Relaxed structures: Fm-3m Co2FeAl(110) on Fd-3m ZnAl2O4(110)

2 cells of Co2FeAl(110) on 1 of ZnAl2O4(110), with [001] along [1-10]; the film is strained by +1.0% and +1.0% in the plane and −1.1% along its normal. The learned potential PET-MAD placed the film on the substrate, for up to three pairs of terminations. DFT then relaxed up to 6 Å on each side of the interface, with the rest of the substrate held and the rest of the film rigid, and the same atoms of each slab alone.

The interface (40 Al, 24 Co, 12 Fe, 56 O and 14 Zn atoms), relaxed in r2SCAN+rVV10:
146
Lattice="5.7 0 0 0 8.0611 0 0 0 46.08" pbc="T T F"
O 2.866 4.608 7.113
O 2.851 1.198 7.597
Al 2.853 3.015 7.644
Zn 2.852 5.989 8.422
Al 1.566 0.882 8.938
Al 4.135 0.881 8.943
O 1.526 2.832 8.87
O 4.173 2.827 8.878
O 1.37 7.19 8.867
O 4.332 7.191 8.87
Zn 5.697 3.913 9.002
O 0.002 0.923 9.929
Al 0.001 7.003 10.071
O 2.848 1.16 10.219
Al 2.848 3.041 10.338
O 2.85 4.896 10.375
O 0 5.151 10.377
Zn 0 1.968 11.641
Al 1.438 5.068 11.65
Al 4.261 5.068 11.649
O 1.558 3.135 11.682
O 4.139 3.135 11.683
O 1.243 6.94 11.655
O 4.456 6.94 11.655
Zn 2.85 7.971 11.721
O 2.85 4.924 12.919
O 0 5.153 12.919
Al 2.85 3.023 13.081
Al 0 7.053 13.081
O 0 0.893 13.243
O 2.85 1.122 13.243
Al 1.425 1.008 14.506
Al 4.275 1.008 14.506
O 1.587 2.908 14.506
O 4.113 2.908 14.506
Zn 0 4.03 14.506
Zn 2.85 6.046 14.506
O 1.263 7.168 14.506
O 4.437 7.168 14.506
O 0 0.893 15.769
O 2.85 1.122 15.769
Al 2.85 3.023 15.931
Al 0 7.053 15.931
O 2.85 4.924 16.093
O 0 5.153 16.093
Zn 2.85 0 17.357
Zn 0 2.015 17.357
O 1.587 3.137 17.357
O 4.113 3.137 17.357
Al 1.425 5.038 17.357
Al 4.275 5.038 17.357
O 1.263 6.939 17.357
O 4.437 6.939 17.357
O 2.85 4.924 18.619
O 0 5.153 18.619
Al 2.85 3.023 18.782
Al 0 7.053 18.782
O 0 0.893 18.943
O 2.85 1.122 18.943
Al 1.425 1.008 20.206
Al 4.275 1.008 20.206
O 1.587 2.908 20.206
O 4.113 2.908 20.206
Zn 0 4.03 20.206
Zn 2.85 6.046 20.206
O 1.263 7.168 20.206
O 4.437 7.168 20.206
O 0 0.893 21.47
O 2.85 1.122 21.47
Al 2.85 3.023 21.631
Al 0 7.053 21.631
O 2.85 4.924 21.793
O 0 5.153 21.793
O 1.576 3.143 23.025
O 4.125 3.143 23.024
Zn 2.85 7.968 22.972
Zn 0 2.016 23.056
Al 1.418 5.042 23.071
Al 4.282 5.042 23.07
O 1.246 6.921 23.068
O 4.455 6.923 23.069
O 2.85 4.919 24.308
Al 2.851 3.052 24.401
O 0 5.11 24.408
O 2.85 1.156 24.476
Al 0.001 6.989 24.609
O 0.002 0.94 24.709
Al 1.527 0.943 25.72
Al 4.175 0.942 25.718
O 4.152 2.846 25.821
O 1.552 2.853 25.823
O 1.322 7.249 25.843
O 4.38 7.251 25.842
Zn 2.851 6.125 25.893
Zn 5.698 4.035 26.122
O 2.85 1.091 27.046
Al 2.852 3.028 27.119
O 2.899 4.803 27.254
Co 1.431 7.167 28.984
Co 4.252 7.166 28.98
Fe 2.841 1.167 29.071
Co 1.276 3.128 29.136
Co 4.407 3.127 29.143
Fe 2.836 5.116 29.088
Al 5.697 5.19 29.079
Al 5.692 1.075 29.153
Al 2.842 7.154 31.027
Fe 5.692 7.156 31.022
Co 1.443 1.112 31.063
Co 4.241 1.113 31.063
Al 2.841 3.13 31.064
Fe 5.693 3.126 31.147
Co 1.427 5.144 31.056
Co 4.258 5.144 31.051
Co 1.415 7.15 33.03
Co 4.27 7.15 33.03
Fe 2.842 1.102 33.068
Al 5.692 1.1 33.056
Co 1.424 3.122 33.066
Co 4.261 3.122 33.065
Fe 2.843 5.14 33.062
Al 5.692 5.143 33.057
Co 1.417 1.103 35.043
Co 4.267 1.103 35.043
Al 2.842 3.118 35.043
Fe 5.692 3.118 35.043
Co 1.417 5.133 35.043
Co 4.267 5.133 35.043
Al 2.842 7.148 35.043
Fe 5.692 7.148 35.043
Fe 2.842 1.103 37.016
Al 5.692 1.103 37.016
Co 1.417 3.118 37.016
Co 4.267 3.118 37.016
Fe 2.842 5.133 37.016
Al 5.692 5.133 37.016
Co 1.417 7.148 37.016
Co 4.267 7.148 37.016
Co 1.417 1.103 38.989
Co 4.267 1.103 38.989
Al 2.842 3.118 38.989
Fe 5.692 3.118 38.989
Co 1.417 5.133 38.989
Co 4.267 5.133 38.989
Al 2.842 7.148 38.989
Fe 5.692 7.148 38.989

The strained slab of Fm-3m Co2FeAl(110) alone (12 Al, 24 Co and 12 Fe atoms), relaxed in r2SCAN+rVV10:
48
Lattice="5.7 0 0 0 8.0611 0 0 0 23.04" pbc="T T F"
Al 5.699 0.994 6.512
Al 5.699 5.024 6.512
Fe 2.849 0.994 6.64
Co 1.428 3.009 6.56
Co 4.269 3.009 6.56
Fe 2.849 5.024 6.64
Co 1.428 7.04 6.56
Co 4.269 7.04 6.56
Co 1.423 0.994 8.535
Co 4.274 0.994 8.535
Fe 5.699 3.009 8.518
Co 1.423 5.024 8.535
Co 4.274 5.024 8.535
Fe 5.699 7.04 8.518
Al 2.849 3.009 8.553
Al 2.849 7.04 8.553
Fe 2.849 0.994 10.527
Al 5.699 0.994 10.528
Co 1.419 3.009 10.522
Co 4.278 3.009 10.522
Fe 2.849 5.024 10.527
Al 5.699 5.024 10.528
Co 1.419 7.04 10.522
Co 4.278 7.04 10.522
Co 1.423 0.994 12.507
Co 4.274 0.994 12.507
Al 2.849 3.009 12.507
Fe 5.699 3.009 12.507
Co 1.423 5.024 12.507
Co 4.274 5.024 12.507
Al 2.849 7.039 12.507
Fe 5.699 7.039 12.507
Fe 2.849 0.994 14.48
Al 5.699 0.994 14.48
Co 1.423 3.009 14.48
Co 4.274 3.009 14.48
Fe 2.849 5.024 14.48
Al 5.699 5.024 14.48
Co 1.423 7.039 14.48
Co 4.274 7.039 14.48
Co 1.423 0.994 16.454
Co 4.274 0.994 16.454
Al 2.849 3.009 16.454
Fe 5.699 3.009 16.454
Co 1.423 5.024 16.454
Co 4.274 5.024 16.454
Al 2.849 7.039 16.454
Fe 5.699 7.039 16.454
